Relaxed structures: R-3m CuInO2(01-12) on I-42d AgInS2(101)

4 cells of CuInO2(01-12) on 2 of AgInS2(101), with [01-1-1] along [010]; the film is strained by −3.5% and −4.0% in the plane and +4.7% along its normal. The learned potential PET-MAD placed the film on the substrate, for up to three pairs of terminations. DFT then relaxed up to 6 Å on each side of the interface, with the rest of the substrate held and the rest of the film rigid, and the same atoms of each slab alone.

The interface (20 Ag, 36 Cu, 56 In, 72 O and 40 S atoms), relaxed in r2SCAN+rVV10:
224
Lattice="5.8769 0 0 0 12.673 0 0 0 64" pbc="T T F"
S 1.857 1.02 6.957
S 4.795 7.356 6.957
Ag 3.044 5.902 7.572
Ag 0.106 12.238 7.572
Ag 0.291 2.361 8.31
Ag 3.229 8.698 8.31
S 1.327 4.72 8.689
S 4.266 11.057 8.689
In 2.853 0.431 9.096
In 5.792 6.768 9.096
S 4.291 2.314 9.899
S 1.353 8.65 9.899
In 2.939 4.29 10.545
In 0.001 10.626 10.545
S 4.428 6.169 11.109
S 1.49 12.505 11.109
Ag 0 1.772 11.826
Ag 2.938 8.108 11.826
S 1.529 3.696 12.476
S 4.468 10.033 12.476
Ag 0 5.621 13.127
Ag 2.938 11.958 13.127
S 4.408 1.238 13.831
S 1.469 7.574 13.831
In 2.938 3.134 14.429
In 0 9.471 14.429
S 4.348 5.059 15.08
S 1.409 11.396 15.08
In 0 0.647 15.731
In 2.938 6.984 15.731
S 1.469 2.544 16.328
S 4.408 8.881 16.328
Ag 0 4.497 17.032
Ag 2.938 10.833 17.032
S 4.468 0.085 17.683
S 1.529 6.422 17.683
Ag 2.938 2.01 18.334
Ag 0 8.347 18.334
S 4.408 3.963 19.038
S 1.469 10.299 19.038
In 2.938 5.86 19.636
In 0 12.196 19.636
S 1.409 1.448 20.287
S 4.348 7.785 20.287
In 0 3.373 20.937
In 2.938 9.709 20.937
S 1.469 5.27 21.535
S 4.408 11.606 21.535
Ag 2.938 0.886 22.239
Ag 0 7.222 22.239
S 4.468 2.811 22.89
S 1.529 9.147 22.89
Ag 2.938 4.735 23.541
Ag 0 11.072 23.541
S 1.469 0.352 24.245
S 4.408 6.688 24.245
In 0 2.248 24.843
In 2.938 8.585 24.843
S 1.409 4.173 25.493
S 4.348 10.51 25.493
In 0 6.098 26.144
In 2.938 12.435 26.144
S 4.498 1.598 26.761
S 1.478 7.962 26.771
Ag 3.285 3.761 27.113
Ag 5.753 9.827 27.538
S 1.382 11.833 27.943
S 4.593 5.625 28.23
Ag 0.283 1.324 28.791
Ag 2.571 7.175 28.954
S 1.954 3.159 29.247
S 4.038 9.242 29.307
In 2.7 11.249 29.942
In 0.357 4.944 29.974
S 4.458 0.232 30.387
In 3.546 2.377 30.971
S 1.099 7.064 31.059
In 5.147 8.784 31.407
S 0.863 10.746 31.562
S 5.523 3.595 31.868
O 3.003 2.136 33.019
O 3.068 5.175 33.034
O 3.429 8.474 32.984
O 3.286 11.726 33.181
In 2.046 6.854 33.605
In 1.746 3.725 33.734
In 2.117 10.075 33.676
In 1.963 0.504 33.838
Cu 4.736 5.235 33.844
Cu 4.694 2.06 33.949
Cu 4.97 8.411 33.966
Cu 4.9 11.751 33.972
O 0.861 8.458 34.391
O 0.601 2.052 34.49
O 0.602 5.386 34.466
O 0.736 11.604 34.551
O 2.512 3.693 35.814
O 2.613 6.857 35.788
O 2.638 10.036 35.835
O 2.571 0.579 35.912
Cu 4.272 0.566 36.529
Cu 4.224 3.706 36.462
In 1.306 5.308 36.533
Cu 4.301 6.878 36.453
In 1.403 8.447 36.54
Cu 4.319 10.01 36.5
In 1.269 2.133 36.582
In 1.362 11.612 36.589
O 0.005 3.732 37.242
O 0.071 6.906 37.229
O 0.098 10.009 37.235
O 0.049 0.518 37.269
O 1.867 2.12 38.693
O 1.867 5.288 38.693
O 1.867 8.457 38.693
O 1.867 11.625 38.693
In 0.595 0.54 39.367
Cu 3.534 2.13 39.365
In 0.595 3.708 39.367
Cu 3.534 5.298 39.365
In 0.595 6.877 39.367
Cu 3.534 8.466 39.365
In 0.595 10.045 39.367
Cu 3.534 11.634 39.365
O 5.199 2.129 40.043
O 5.199 5.297 40.043
O 5.199 8.465 40.043
O 5.199 11.634 40.043
O 1.005 0.536 41.534
O 1.005 3.704 41.534
O 1.005 6.872 41.534
O 1.005 10.041 41.534
Cu 2.672 0.546 42.206
In 5.61 2.124 42.209
Cu 2.672 3.714 42.206
In 5.61 5.293 42.209
Cu 2.672 6.882 42.206
In 5.61 8.461 42.209
Cu 2.672 10.05 42.206
In 5.61 11.629 42.209
O 4.336 0.545 42.884
O 4.336 3.713 42.884
O 4.336 6.881 42.884
O 4.336 10.05 42.884
O 0.143 2.12 44.376
O 0.143 5.288 44.376
O 0.143 8.457 44.376
O 0.143 11.625 44.376
In 4.748 0.54 45.05
Cu 1.81 2.13 45.047
In 4.748 3.708 45.05
Cu 1.81 5.298 45.047
In 4.748 6.877 45.05
Cu 1.81 8.466 45.047
In 4.748 10.045 45.05
Cu 1.81 11.634 45.047
O 3.474 2.129 45.725
O 3.474 5.297 45.725
O 3.474 8.465 45.725
O 3.474 11.634 45.725
O 5.158 0.536 47.217
O 5.158 3.704 47.217
O 5.158 6.872 47.217
O 5.158 10.041 47.217
Cu 0.948 0.546 47.889
In 3.886 2.124 47.891
Cu 0.948 3.714 47.889
In 3.886 5.293 47.891
Cu 0.948 6.882 47.889
In 3.886 8.461 47.891
Cu 0.948 10.05 47.889
In 3.886 11.629 47.891
O 2.612 0.545 48.566
O 2.612 3.713 48.566
O 2.612 6.881 48.566
O 2.612 10.05 48.566
O 4.296 2.12 50.058
O 4.296 5.288 50.058
O 4.296 8.457 50.058
O 4.296 11.625 50.058
In 3.024 0.54 50.732
Cu 0.086 2.13 50.73
In 3.024 3.708 50.732
Cu 0.086 5.298 50.73
In 3.024 6.877 50.732
Cu 0.086 8.466 50.73
In 3.024 10.045 50.732
Cu 0.086 11.634 50.73
O 1.75 2.129 51.408
O 1.75 5.297 51.408
O 1.75 8.465 51.408
O 1.75 11.634 51.408
O 3.582 0.542 52.84
O 3.582 3.71 52.84
O 3.582 6.878 52.84
O 3.582 10.046 52.84
Cu 5.269 0.543 53.475
Cu 5.269 3.711 53.475
Cu 5.269 6.879 53.475
Cu 5.269 10.047 53.475
In 2.347 2.127 53.561
In 2.347 5.295 53.561
In 2.347 8.463 53.561
In 2.347 11.631 53.561
O 1.058 0.542 54.173
O 1.058 3.71 54.173
O 1.058 6.878 54.173
O 1.058 10.046 54.173
O 2.8 2.124 55.735
O 2.8 5.293 55.735
O 2.8 8.461 55.735
O 2.8 11.629 55.735
In 1.411 0.543 56.313
Cu 4.528 2.126 56.323
In 1.411 3.711 56.313
Cu 4.528 5.294 56.323
In 1.411 6.879 56.313
Cu 4.528 8.462 56.323
In 1.411 10.047 56.313
Cu 4.528 11.63 56.323
O 0.314 2.126 57.063
O 0.314 5.294 57.063
O 0.314 8.463 57.063
O 0.314 11.631 57.063

The strained slab of R-3m CuInO2(01-12) alone (36 Cu, 36 In and 72 O atoms), relaxed in r2SCAN+rVV10:
144
Lattice="5.8769 0 0 0 12.673 0 0 0 38.4" pbc="T T F"
O 3.359 2.114 7.191
O 3.359 5.282 7.192
O 3.358 8.451 7.191
O 3.358 11.618 7.191
In 2.262 0.53 7.941
Cu 5.022 2.115 7.924
In 2.262 3.698 7.941
Cu 5.022 5.282 7.924
In 2.262 6.867 7.941
Cu 5.022 8.451 7.924
In 2.261 10.035 7.941
Cu 5.022 11.618 7.924
O 0.872 2.114 8.507
O 0.872 5.282 8.507
O 0.871 8.45 8.507
O 0.872 11.619 8.507
O 2.609 0.53 10.072
O 2.609 3.698 10.072
O 2.609 6.866 10.072
O 2.609 10.034 10.072
In 1.325 2.114 10.694
In 1.325 5.282 10.695
In 1.325 8.45 10.695
In 1.325 11.619 10.695
Cu 4.275 0.53 10.77
Cu 4.275 3.697 10.77
Cu 4.276 6.867 10.769
Cu 4.276 10.034 10.768
O 0.087 0.53 11.403
O 0.086 3.698 11.403
O 0.087 6.867 11.403
O 0.087 10.034 11.403
O 1.907 2.111 12.844
O 1.907 5.28 12.844
O 1.907 8.448 12.844
O 1.907 11.616 12.844
In 0.635 0.532 13.518
Cu 3.574 2.121 13.516
In 0.635 3.7 13.518
Cu 3.574 5.289 13.516
In 0.635 6.868 13.518
Cu 3.574 8.458 13.516
In 0.635 10.036 13.518
Cu 3.574 11.626 13.516
O 5.238 2.12 14.194
O 5.238 5.289 14.194
O 5.238 8.457 14.194
O 5.238 11.625 14.194
O 1.045 0.527 15.685
O 1.045 3.696 15.685
O 1.045 6.864 15.685
O 1.045 10.032 15.685
Cu 2.712 0.537 16.357
In 5.65 2.116 16.36
Cu 2.712 3.705 16.357
In 5.65 5.284 16.36
Cu 2.712 6.873 16.357
In 5.65 8.452 16.36
Cu 2.712 10.042 16.357
In 5.65 11.62 16.36
O 4.376 0.536 17.035
O 4.376 3.704 17.035
O 4.376 6.873 17.035
O 4.376 10.041 17.035
O 0.183 2.111 18.527
O 0.183 5.28 18.527
O 0.183 8.448 18.527
O 0.183 11.616 18.527
In 4.788 0.532 19.201
Cu 1.849 2.121 19.198
In 4.788 3.7 19.201
Cu 1.849 5.289 19.198
In 4.788 6.868 19.201
Cu 1.849 8.458 19.198
In 4.788 10.036 19.201
Cu 1.849 11.626 19.198
O 3.514 2.12 19.876
O 3.514 5.289 19.876
O 3.514 8.457 19.876
O 3.514 11.625 19.876
O 5.198 0.527 21.368
O 5.198 3.696 21.368
O 5.198 6.864 21.368
O 5.198 10.032 21.368
Cu 0.988 0.537 22.04
In 3.926 2.116 22.042
Cu 0.988 3.705 22.04
In 3.926 5.284 22.042
Cu 0.988 6.873 22.04
In 3.926 8.452 22.042
Cu 0.988 10.042 22.04
In 3.926 11.62 22.042
O 2.652 0.536 22.718
O 2.652 3.704 22.718
O 2.652 6.873 22.718
O 2.652 10.041 22.718
O 4.336 2.111 24.209
O 4.336 5.28 24.209
O 4.336 8.448 24.209
O 4.336 11.616 24.209
In 3.064 0.532 24.883
Cu 0.126 2.121 24.881
In 3.064 3.7 24.883
Cu 0.126 5.289 24.881
In 3.064 6.868 24.883
Cu 0.126 8.458 24.881
In 3.064 10.036 24.883
Cu 0.126 11.626 24.881
O 1.79 2.12 25.559
O 1.79 5.289 25.559
O 1.79 8.457 25.559
O 1.79 11.625 25.559
O 3.622 0.533 26.991
O 3.622 3.701 26.991
O 3.622 6.869 26.991
O 3.622 10.038 26.991
Cu 5.309 0.534 27.626
Cu 5.309 3.702 27.626
Cu 5.309 6.871 27.626
Cu 5.309 10.039 27.626
In 2.387 2.118 27.712
In 2.387 5.286 27.712
In 2.387 8.454 27.712
In 2.387 11.623 27.712
O 1.098 0.533 28.324
O 1.098 3.701 28.324
O 1.098 6.869 28.324
O 1.098 10.038 28.324
O 2.84 2.116 29.886
O 2.84 5.284 29.886
O 2.84 8.452 29.886
O 2.84 11.621 29.886
In 1.45 0.534 30.465
Cu 4.568 2.117 30.474
In 1.45 3.702 30.465
Cu 4.568 5.285 30.474
In 1.45 6.87 30.465
Cu 4.568 8.454 30.474
In 1.45 10.039 30.465
Cu 4.568 11.622 30.474
O 0.354 2.117 31.214
O 0.354 5.286 31.214
O 0.354 8.454 31.214
O 0.354 11.622 31.214

The interface (20 Ag, 36 Cu, 56 In, 72 O and 40 S atoms), relaxed in r2SCAN+rVV10:
224
Lattice="5.8769 0 0 0 12.673 0 0 0 64" pbc="T T F"
S 1.343 4.84 6.936
S 4.282 11.176 6.936
S 4.412 2.443 7.842
S 1.473 8.779 7.842
In 3.315 0.31 8.139
In 0.377 6.646 8.139
In 2.949 4.234 8.654
In 0.01 10.57 8.654
S 4.25 6.24 9.449
S 1.311 12.576 9.449
Ag 5.675 1.953 9.959
Ag 2.737 8.29 9.959
S 1.563 3.679 10.67
S 4.501 10.016 10.67
Ag 0.02 5.591 11.289
Ag 2.958 11.927 11.289
S 4.408 1.238 12.041
S 1.469 7.574 12.041
In 2.938 3.134 12.639
In 0 9.471 12.639
S 4.348 5.059 13.29
S 1.409 11.396 13.29
In 0 0.647 13.94
In 2.938 6.984 13.94
S 1.469 2.544 14.538
S 4.408 8.881 14.538
Ag 0 4.497 15.242
Ag 2.938 10.833 15.242
S 4.468 0.085 15.893
S 1.529 6.422 15.893
Ag 2.938 2.01 16.544
Ag 0 8.347 16.544
S 4.408 3.963 17.248
S 1.469 10.299 17.248
In 2.938 5.86 17.845
In 0 12.196 17.845
S 1.409 1.448 18.496
S 4.348 7.785 18.496
In 0 3.373 19.147
In 2.938 9.709 19.147
S 1.469 5.27 19.745
S 4.408 11.606 19.745
Ag 2.938 0.886 20.449
Ag 0 7.222 20.449
S 4.468 2.811 21.1
S 1.529 9.147 21.1
Ag 2.938 4.735 21.75
Ag 0 11.072 21.75
S 1.469 0.352 22.455
S 4.408 6.688 22.455
In 0 2.248 23.052
In 2.938 8.585 23.052
S 1.409 4.173 23.703
S 4.348 10.51 23.703
In 0 6.098 24.354
In 2.938 12.435 24.354
S 4.408 1.658 24.951
S 1.469 7.995 24.951
Ag 2.938 3.611 25.655
Ag 0 9.948 25.655
S 4.468 5.536 26.306
S 1.529 11.872 26.306
Ag 3.016 7.519 26.898
Ag 5.722 1.033 27.048
S 1.413 2.97 27.584
S 4.478 9.428 27.712
In 0.027 4.899 28.223
In 2.963 11.328 28.232
S 1.538 6.801 28.844
S 4.268 0.56 29.075
In 0.195 8.754 29.503
In 2.709 2.428 29.643
S 4.072 4.514 29.859
S 1.631 10.676 30.22
Ag 3.227 6.838 30.74
Ag 5.763 12.377 30.991
S 0.927 2.013 31.305
Ag 3.929 10.262 31.462
S 5.251 8.049 31.686
Ag 5.245 3.938 31.916
O 2.693 6.11 32.989
O 2.901 12.27 33
O 2.685 9.179 33.2
O 3.053 2.969 33.312
In 1.817 1.31 33.635
Cu 4.607 12.275 33.573
Cu 4.407 5.989 33.696
In 1.365 7.646 33.653
In 1.718 4.477 33.814
In 1.618 10.809 33.824
Cu 4.323 9.226 34.073
Cu 4.623 2.956 34.154
O 0.38 12.448 34.322
O 0.229 5.984 34.41
O 0.501 2.853 34.525
O 0.221 9.292 34.539
O 2.099 7.623 35.815
O 2.227 1.244 35.851
O 2.2 4.543 35.93
O 2.154 10.821 35.92
Cu 3.794 7.657 36.498
Cu 3.888 1.297 36.556
In 1.028 2.878 36.596
Cu 3.881 4.485 36.589
In 0.855 6.071 36.563
In 0.895 9.215 36.588
Cu 3.845 10.797 36.575
In 0.897 12.409 36.55
O 5.557 1.327 37.254
O 5.555 4.442 37.266
O 5.46 7.645 37.266
O 5.518 10.829 37.267
O 1.458 2.89 38.711
O 1.458 6.059 38.711
O 1.458 9.227 38.711
O 1.458 12.395 38.711
In 0.186 1.311 39.386
Cu 3.125 2.9 39.383
In 0.186 4.479 39.386
Cu 3.125 6.068 39.383
In 0.186 7.647 39.386
Cu 3.125 9.236 39.383
In 0.186 10.815 39.386
Cu 3.125 12.405 39.383
O 4.79 2.899 40.061
O 4.79 6.067 40.061
O 4.79 9.236 40.061
O 4.79 12.404 40.061
O 0.596 1.306 41.553
O 0.596 4.474 41.553
O 0.596 7.643 41.553
O 0.596 10.811 41.553
Cu 2.263 1.316 42.224
In 5.201 2.895 42.227
Cu 2.263 4.484 42.224
In 5.201 6.063 42.227
Cu 2.263 7.652 42.224
In 5.201 9.231 42.227
Cu 2.263 10.821 42.224
In 5.201 12.399 42.227
O 3.927 1.315 42.902
O 3.927 4.483 42.902
O 3.927 7.652 42.902
O 3.927 10.82 42.902
O 5.611 2.89 44.394
O 5.611 6.059 44.394
O 5.611 9.227 44.394
O 5.611 12.395 44.394
In 4.339 1.311 45.068
Cu 1.401 2.9 45.066
In 4.339 4.479 45.068
Cu 1.401 6.068 45.066
In 4.339 7.647 45.068
Cu 1.401 9.236 45.066
In 4.339 10.815 45.068
Cu 1.401 12.405 45.066
O 3.065 2.899 45.743
O 3.065 6.067 45.743
O 3.065 9.236 45.743
O 3.065 12.404 45.743
O 4.749 1.306 47.235
O 4.749 4.474 47.235
O 4.749 7.643 47.235
O 4.749 10.811 47.235
Cu 0.539 1.316 47.907
In 3.477 2.895 47.909
Cu 0.539 4.484 47.907
In 3.477 6.063 47.909
Cu 0.539 7.652 47.907
In 3.477 9.231 47.909
Cu 0.539 10.821 47.907
In 3.477 12.399 47.909
O 2.203 1.315 48.585
O 2.203 4.483 48.585
O 2.203 7.652 48.585
O 2.203 10.82 48.585
O 3.887 2.89 50.076
O 3.887 6.059 50.076
O 3.887 9.227 50.076
O 3.887 12.395 50.076
Cu 5.553 2.9 50.748
Cu 5.553 6.068 50.748
Cu 5.553 9.236 50.748
Cu 5.553 12.405 50.748
In 2.615 1.311 50.75
In 2.615 4.479 50.75
In 2.615 7.647 50.75
In 2.615 10.815 50.75
O 1.341 2.899 51.426
O 1.341 6.067 51.426
O 1.341 9.236 51.426
O 1.341 12.404 51.426
O 3.173 1.312 52.858
O 3.173 4.48 52.858
O 3.173 7.648 52.858
O 3.173 10.817 52.858
Cu 4.86 1.313 53.493
Cu 4.86 4.481 53.493
Cu 4.86 7.649 53.493
Cu 4.86 10.818 53.493
In 1.938 2.897 53.579
In 1.938 6.065 53.579
In 1.938 9.233 53.579
In 1.938 12.402 53.579
O 0.649 1.312 54.191
O 0.649 4.48 54.191
O 0.649 7.648 54.191
O 0.649 10.817 54.191
O 2.391 2.895 55.754
O 2.391 6.063 55.754
O 2.391 9.231 55.754
O 2.391 12.399 55.754
In 1.002 1.313 56.331
Cu 4.119 2.896 56.341
In 1.002 4.481 56.331
Cu 4.119 6.064 56.341
In 1.002 7.649 56.331
Cu 4.119 9.232 56.341
In 1.002 10.818 56.331
Cu 4.119 12.401 56.341
O 5.782 2.896 57.081
O 5.782 6.064 57.081
O 5.782 9.233 57.081
O 5.782 12.401 57.081
